Relaxed surfaces of HgCrO4 (Cmcm)

Miller indices refer to the conventional cell with roughly a = 5.8 Å, b = 8.8 Å, c = 7.1 Å. A slab's termination, or an adsorbate's site, needn't be the most stable one. Unless it was free, the lattice is the bulk crystal's, which may come from another functional.

A (112) slab (8 Cr, 8 Hg and 32 O atoms), relaxed in r2SCAN:
48
Lattice="5.2556 0 0 -0.9933 11.9653 0 0 0 26.3858" pbc="T T F"
O -0.504 10.808 6.825
O 2.671 11.64 8.129
Cr 4.203 11.165 8.249
O 3.809 3.179 8.35
O 4.655 5.807 8.289
Hg 2.387 1.732 8.72
Hg 4.412 7.74 8.86
O 0.799 0.461 8.954
Cr 4.631 4.373 9.194
O 4.276 9.736 9.274
O 0.896 3.868 9.495
O 2.131 7.146 9.878
O 3.927 4.662 10.596
O 2.696 1.817 11.216
O -0.014 7.871 11.259
Cr 1.577 7.393 11.369
O 0.908 11.214 11.42
Hg 2.008 3.846 11.743
Hg 4.278 9.885 11.734
O 2.421 8.569 12.094
Cr 2.73 0.418 12.161
O 1.666 5.961 12.278
O 3.311 11.856 12.387
O 0.056 3.112 12.785
O 2.075 0.745 13.601
O 3.083 3.967 13.999
O -0.528 9.863 14.107
Cr 4.656 3.44 14.225
O 3.973 7.254 14.291
Hg 0.123 0.012 14.643
Hg 2.116 5.938 14.652
O 0.23 4.609 14.966
Cr -0.439 8.43 15.017
O 1.151 7.952 15.127
O 4.691 2.04 15.17
O 2.466 11.161 15.79
O 4.263 8.677 16.507
O 0.242 11.955 16.89
O 2.117 6.087 17.112
Cr 1.762 11.45 17.192
O 1.332 3.397 17.432
Hg 1.981 8.083 17.526
Hg 5 2.126 17.666
O 3.578 0.678 18.036
Cr 2.19 4.658 18.137
O 1.738 10.016 18.097
O 3.722 4.183 18.257
O 1.641 5.015 19.561

A (021) slab (12 Cr, 12 Hg and 48 O atoms), relaxed in r2SCAN:
72
Lattice="8.8584 0 0 3.7074 10.8454 0 0 0 25.5243" pbc="T T F"
O 3.919 1.355 7.482
O 3.985 8.184 7.558
Hg 5.86 1.732 7.742
O 1.845 2.978 7.881
O 7.752 2.408 7.968
O 9.839 7.819 8.111
O 8.771 4.97 8.396
O 6.12 7.006 8.434
O 10.62 10.435 8.426
Cr 2.794 1.953 8.62
Cr 4.686 7.524 8.817
Hg 8.834 0.011 8.913
Hg 10.66 5.668 8.87
Cr 7.849 3.758 9.055
Cr 9.702 9.096 9.079
O 8.152 9.575 9.163
O 1.893 0.648 9.259
O 6.344 4.286 9.309
O 3.74 6.114 9.376
O 3.549 2.709 9.819
O 4.815 8.71 10.013
O 8.477 3.247 10.433
O 10.276 8.706 10.539
Hg 6.572 9.759 10.843
Hg 4.71 4.594 10.892
O 9.747 5.84 11.17
O 8.101 0.386 11.321
O 4.575 0.044 11.865
O 5.591 2.65 12.027
O 6.556 5.484 12.024
O 7.559 8.049 12.198
O 3.082 4.92 12.356
Cr 10.421 5.478 12.571
O 5.078 10.337 12.585
Cr 8.724 0.038 12.753
Cr 4.611 1.46 12.772
Hg 7.539 3.377 12.76
Hg 9.502 8.967 12.765
O 3.105 2.007 12.939
Cr 6.621 6.865 12.954
O 5.101 7.424 13.169
O 9.483 4.294 13.327
O 10.486 6.859 13.501
O 11.451 9.694 13.497
O 8.76 1.454 13.659
O 5.233 1.112 14.204
O 7.295 6.504 14.354
Hg 3.473 7.749 14.632
Hg 1.612 2.584 14.681
O 6.766 3.637 14.986
O 8.565 9.096 15.092
O 3.368 3.633 15.511
O 4.634 9.634 15.705
O 4.444 6.23 16.148
O 10.698 8.057 16.216
O 2.583 0.85 16.265
O 8.89 2.769 16.361
Cr 7.339 3.248 16.446
Cr 9.192 8.585 16.469
Hg 4.5 1.487 16.611
Cr 3.497 4.819 16.707
Hg 6.382 6.676 16.655
Cr 5.39 10.391 16.904
O 6.422 1.908 17.099
O 2.063 5.337 17.091
O 8.271 7.374 17.128
O 7.203 4.525 17.413
O 6.339 9.365 17.644
O 9.29 9.935 17.557
Hg 11.182 10.611 17.782
O 0.557 0.143 18.042
O 4.198 4.159 17.967

A (011) slab (8 Cr, 8 Hg and 32 O atoms), relaxed in r2SCAN with the first 16 atoms held:
48
Lattice="5.7308 0 0 0 11.3355 0 0 0 25.0519" pbc="T T F"
Cr 2.865 9.273 10.516
Hg 0 0 11.14
Hg 2.865 5.668 11.14
Cr 2.865 2.063 11.764
O 2.865 9.396 12.126
O 2.865 3.611 12.221
O 1.487 1.316 12.369
O 4.243 1.316 12.369
O 1.378 6.595 12.683
O 4.353 6.595 12.683
O 0 4.3 12.831
O 0 9.85 12.926
Cr 0 5.848 13.288
Hg 0 2.243 13.912
Hg 2.865 7.911 13.912
Cr 0 9.974 14.536
O 0 5.271 7.105
O 1.334 2.181 7.278
O 4.397 2.181 7.278
O 0 11.111 7.333
Cr 0 1.401 7.831
Hg 0 9.246 8.186
Hg 2.865 3.433 8.323
Cr 0 5.63 8.628
O 0 7.294 8.829
O 1.389 4.96 9.317
O 4.342 4.96 9.317
O 0 1.506 9.439
O 1.507 10.039 9.928
O 4.224 10.039 9.928
O 2.865 7.71 10.054
O 2.865 1.938 10.165
O 0 5.973 14.887
O 0 0.201 14.998
O 1.359 9.208 15.124
O 4.372 9.208 15.124
O 2.865 6.405 15.613
O 1.476 2.95 15.735
O 4.255 2.95 15.735
O 2.865 0.617 16.223
Cr 2.865 2.281 16.424
Hg 0 4.478 16.729
Hg 2.865 10 16.866
Cr 2.865 6.51 17.221
O 2.865 8.135 17.719
O 1.532 5.73 17.774
O 4.199 5.73 17.774
O 2.865 2.64 17.947

A (111) slab (12 Cr, 12 Hg and 48 O atoms), relaxed in r2SCAN:
72
Lattice="8.8584 0 0 -2.5288 10.2025 0 0 0 26.2329" pbc="T T F"
O 3.882 9.545 7.147
O 5.529 3.996 7.453
Hg 5.779 9.45 7.796
O 3.003 4.444 8.044
O 1.419 9.674 8.296
O 8.137 1.654 8.352
O 6.96 6.543 8.352
O -1.265 9.127 8.578
Cr 2.987 9.236 8.572
Cr 4.525 4.041 8.654
O 3.125 7.663 8.948
O -0.27 4.158 9
Hg 1.594 5.634 8.959
Hg 2.713 0.885 9.205
O 4.473 2.522 9.365
Cr -1.242 7.55 9.351
Cr -0.198 2.632 9.509
O 0.327 7.151 9.667
O 5.054 5.149 9.767
O 3.635 10.078 9.778
O 1.405 2.291 9.901
O 6.749 7.612 10.745
O 7.738 2.453 10.907
Hg 4.401 6.629 11.08
Hg 5.622 1.696 11.165
O 2.41 5.203 11.229
O 3.718 0.373 11.479
O 3.799 8.317 12.178
O 0.006 5.608 12.292
O 1.246 0.516 12.41
O 4.881 3.372 12.486
Cr 1.506 5.085 12.602
Cr 2.755 0.129 12.799
O 6.829 0.659 12.997
Hg -0.32 2.147 13.141
O 1.444 3.489 13.147
O 5.654 5.88 13.086
Hg -1.44 7.223 13.092
O 0.269 8.71 13.236
Cr 4.343 9.241 13.434
Cr 5.593 4.285 13.631
O 2.218 5.997 13.747
O 5.852 8.854 13.823
O 7.092 3.761 13.941
O 3.299 1.053 14.055
O 3.38 8.997 14.754
O 4.688 4.167 15.004
Hg 1.476 7.674 15.068
Hg 2.697 2.741 15.153
O -0.64 6.916 15.326
O 0.349 1.757 15.487
O 5.693 7.078 16.332
O 2.044 4.221 16.466
O 0.935 9.494 16.455
O 6.771 2.218 16.566
Cr -1.563 6.737 16.723
Cr 8.34 1.82 16.882
O 2.626 6.848 16.868
Hg 4.385 8.485 17.028
O 7.368 5.211 17.232
O 3.973 1.707 17.285
Hg 5.504 3.735 17.274
Cr 2.573 5.328 17.579
Cr 4.112 0.133 17.661
O 8.363 0.243 17.655
O 0.139 2.826 17.881
O -1.039 7.716 17.881
O 3.151 9.899 17.937
O 4.095 4.926 18.189
Hg -1.209 10.122 18.437
O 1.569 5.374 18.78
O 0.688 10.027 19.086
